Relaxed crystal structures

Ba7EuZr2Ti6O24 (R3m), relaxed in r2SCAN:
{"group": "R3m", "cell": {"a": 11.461, "c": 14.093}, "sites": [["Eu", "3a", 0, 0, 0.2564], ["Ba", "3a", 0, 0, 0.7499], ["Ba", "9b", 0.8329, 0.1671, 0.4169], ["Ba", "9b", 0.1667, 0.8333, 0.5836], ["Zr", "3a", 0, 0, -0.002], ["Zr", "3a", 0, 0, 0.4972], ["Ti", "9b", 0.8392, 0.1608, 0.1738], ["Ti", "9b", 0.1699, 0.8301, 0.3392], ["O", "9b", 0.9139, 0.0861, 0.0815], ["O", "9b", 0.0861, 0.9139, 0.9092], ["O", "9b", 0.913, 0.087, 0.58], ["O", "9b", 0.0835, 0.9165, 0.405], ["O", "18c", 0.2477, 0.2441, 0.2437], ["O", "18c", 0.7513, 0.7457, 0.7433]]}

Ba7EuZr2Ti6O24 (R3m), relaxed in HSEsol:
{"group": "R3m", "cell": {"a": 11.331, "c": 13.925}, "sites": [["Eu", "3a", 0, 0, 0.2546], ["Ba", "3a", 0, 0, 0.7499], ["Ba", "9b", 0.833, 0.167, 0.4169], ["Ba", "9b", 0.1666, 0.8334, 0.5836], ["Zr", "3a", 0, 0, -0.0017], ["Zr", "3a", 0, 0, 0.4972], ["Ti", "9b", 0.8387, 0.1613, 0.1737], ["Ti", "9b", 0.17, 0.83, 0.3393], ["O", "9b", 0.9135, 0.0865, 0.0812], ["O", "9b", 0.0859, 0.9141, 0.9087], ["O", "9b", 0.9129, 0.0871, 0.5799], ["O", "9b", 0.084, 0.916, 0.4055], ["O", "18c", 0.2489, 0.2453, 0.2436], ["O", "18c", 0.7515, 0.7463, 0.7433]]}

Ba7GdAlZrTi6O24 (R3m), relaxed in r2SCAN:
{"group": "R3m", "cell": {"a": 11.331, "c": 13.946}, "sites": [["Gd", "3a", 0, 0, 0.2812], ["Ba", "3a", 0, 0, 0.7462], ["Ba", "9b", 0.835, 0.165, 0.418], ["Ba", "9b", 0.1639, 0.8361, 0.5805], ["Zr", "3a", 0, 0, -0.0024], ["Al", "3a", 0, 0, 0.5002], ["Ti", "9b", 0.8397, 0.1603, 0.1724], ["Ti", "9b", 0.1709, 0.8291, 0.3361], ["O", "9b", 0.9128, 0.0872, 0.0789], ["O", "9b", 0.0873, 0.9127, 0.9075], ["O", "9b", 0.9164, 0.0836, 0.5793], ["O", "9b", 0.0783, 0.9217, 0.4076], ["O", "18c", 0.2404, 0.2391, 0.2453], ["O", "18c", 0.7493, 0.7436, 0.744]]}

Ba8GdZrTi5TaO24 (Cm), relaxed in r2SCAN:
{"group": "Cm", "cell": {"a": 11.574, "b": 11.556, "c": 8.346, "beta": 89.74}, "sites": [["Gd", "2a", 0.9962, 0, 0.9961], ["Ta", "2a", 0.0042, 0, 0.4963], ["Zr", "2a", 0.498, 0, 0.4992], ["Ti", "2a", 0.5081, 0, 0.003], ["Ti", "4b", 0.2552, 0.2413, 0.0192], ["Ti", "4b", 0.2542, 0.2556, 0.5107], ["Ba", "2a", 0.253, 0, 0.2507], ["Ba", "2a", 0.2527, 0, 0.7555], ["Ba", "2a", 0.7463, 0, 0.2465], ["Ba", "2a", 0.745, 0, 0.7554], ["Ba", "4b", 0.0013, 0.2533, 0.2481], ["Ba", "4b", 0, 0.2539, 0.7554], ["O", "2a", 0.9897, 0, 0.2624], ["O", "2a", 0.9896, 0, 0.7265], ["O", "2a", 0.4942, 0, 0.2389], ["O", "2a", 0.4941, 0, 0.7497], ["O", "4b", 0.2467, 0.2487, 0.239], ["O", "4b", 0.2466, 0.2494, 0.725], ["O", "4b", 0.1284, 0.1398, 0.9855], ["O", "4b", 0.8554, 0.1333, 0.9854], ["O", "4b", 0.3675, 0.1258, 0.9978], ["O", "4b", 0.6129, 0.1194, 0.9973], ["O", "4b", 0.1178, 0.1225, 0.4925], ["O", "4b", 0.8691, 0.1265, 0.4929], ["O", "4b", 0.3665, 0.1282, 0.4905], ["O", "4b", 0.6245, 0.1297, 0.4904]]}

KBa6GdZr2Ti6O24 (Cm), relaxed in r2SCAN:
{"group": "Cm", "cell": {"a": 11.402, "b": 11.391, "c": 8.172, "beta": 89.49}, "sites": [["Gd", "2a", 0.2491, 0, 0.3065], ["K", "2a", 0.2505, 0, 0.7575], ["Zr", "2a", 1.0022, 0, 0.9981], ["Zr", "2a", 0.4979, 0, 0.5034], ["Ti", "2a", 0.0082, 0, 0.5024], ["Ti", "2a", 0.5043, 0, 0.003], ["Ti", "4b", 0.2551, 0.2367, 0.0125], ["Ti", "4b", 0.253, 0.2552, 0.5125], ["Ba", "2a", 0.7508, 0, 0.2455], ["Ba", "2a", 0.7486, 0, 0.758], ["Ba", "4b", -0.0004, 0.2499, 0.2472], ["Ba", "4b", -0.0001, 0.2512, 0.7542], ["O", "2a", 0.0057, 0, 0.2495], ["O", "2a", 0.9924, 0, 0.7322], ["O", "2a", 0.4752, 0, 0.2391], ["O", "2a", 0.4999, 0, 0.7516], ["O", "4b", 0.2467, 0.2344, 0.2382], ["O", "4b", 0.2461, 0.2538, 0.7337], ["O", "4b", 0.1225, 0.1328, 0.988], ["O", "4b", 0.8655, 0.1287, 0.997], ["O", "4b", 0.3693, 0.1271, 0.9908], ["O", "4b", 0.6152, 0.1206, 1.0039], ["O", "4b", 0.1235, 0.1175, 0.4837], ["O", "4b", 0.8701, 0.1295, 0.4895], ["O", "4b", 0.3595, 0.1216, 0.4845], ["O", "4b", 0.623, 0.1318, 0.4863]]}

Ba7GdZr2Ti6O23N (Cm), relaxed in r2SCAN:
{"group": "Cm", "cell": {"a": 11.396, "b": 11.359, "c": 8.325, "beta": 90.09}, "sites": [["Gd", "2a", 0.2281, 0, 0.3114], ["Ba", "2a", 0.2486, 0, 0.7575], ["Zr", "2a", -0.0016, 0, 0.9969], ["Zr", "2a", 0.497, 0, 0.4987], ["Ti", "2a", -0.006, 0, 0.5187], ["Ti", "2a", 0.5055, 0, 0.0083], ["Ti", "4b", 0.2531, 0.2384, 0.0184], ["Ti", "4b", 0.2493, 0.253, 0.5118], ["Ba", "2a", 0.7493, 0, 0.2485], ["Ba", "2a", 0.745, 0, 0.7596], ["Ba", "4b", -0.0019, 0.2481, 0.2502], ["Ba", "4b", -0.0008, 0.2518, 0.7543], ["O", "2a", 0.0245, 0, 0.2423], ["N", "2a", 0.9923, 0, 0.7333], ["O", "2a", 0.4915, 0, 0.2351], ["O", "2a", 0.4953, 0, 0.7444], ["O", "4b", 0.2433, 0.2343, 0.2362], ["O", "4b", 0.2506, 0.2522, 0.7287], ["O", "4b", 0.1249, 0.1331, 0.9808], ["O", "4b", 0.8647, 0.1287, 1.0045], ["O", "4b", 0.3692, 0.1266, 0.9907], ["O", "4b", 0.6166, 0.1217, -0.0018], ["O", "4b", 0.1272, 0.1204, 0.4893], ["O", "4b", 0.8702, 0.1283, 0.4829], ["O", "4b", 0.3603, 0.1218, 0.4791], ["O", "4b", 0.6237, 0.1316, 0.4872]]}

NaBa6GdZr2Ti6O24 (Cm), relaxed in r2SCAN:
{"group": "Cm", "cell": {"a": 11.384, "b": 11.367, "c": 8.162, "beta": 89.45}, "sites": [["Gd", "2a", 0.2469, 0, 0.3103], ["Na", "2a", 0.2629, 0, 0.7885], ["Zr", "2a", 0.0034, 0, 0.9975], ["Zr", "2a", 0.4968, 0, 0.5049], ["Ti", "2a", 0.0081, 0, 0.505], ["Ti", "2a", 0.5041, 0, 0.0041], ["Ti", "4b", 0.2553, 0.236, 0.011], ["Ti", "4b", 0.2526, 0.2543, 0.5144], ["Ba", "2a", 0.751, 0, 0.2466], ["Ba", "2a", 0.7483, 0, 0.7587], ["Ba", "4b", -0.0005, 0.2498, 0.2478], ["Ba", "4b", 0.0003, 0.2509, 0.7537], ["O", "2a", 0.011, 0, 0.2492], ["O", "2a", 0.9899, 0, 0.7327], ["O", "2a", 0.4741, 0, 0.2391], ["O", "2a", 0.4984, 0, 0.7524], ["O", "4b", 0.2463, 0.2308, 0.2373], ["O", "4b", 0.2471, 0.2546, 0.7354], ["O", "4b", 0.1246, 0.1312, 0.9816], ["O", "4b", 0.8666, 0.1293, 0.9991], ["O", "4b", 0.3689, 0.1253, 0.9862], ["O", "4b", 0.6154, 0.1211, 0.0046], ["O", "4b", 0.123, 0.1183, 0.4872], ["O", "4b", 0.8699, 0.1294, 0.4882], ["O", "4b", 0.3593, 0.1216, 0.4871], ["O", "4b", 0.6229, 0.1318, 0.4867]]}
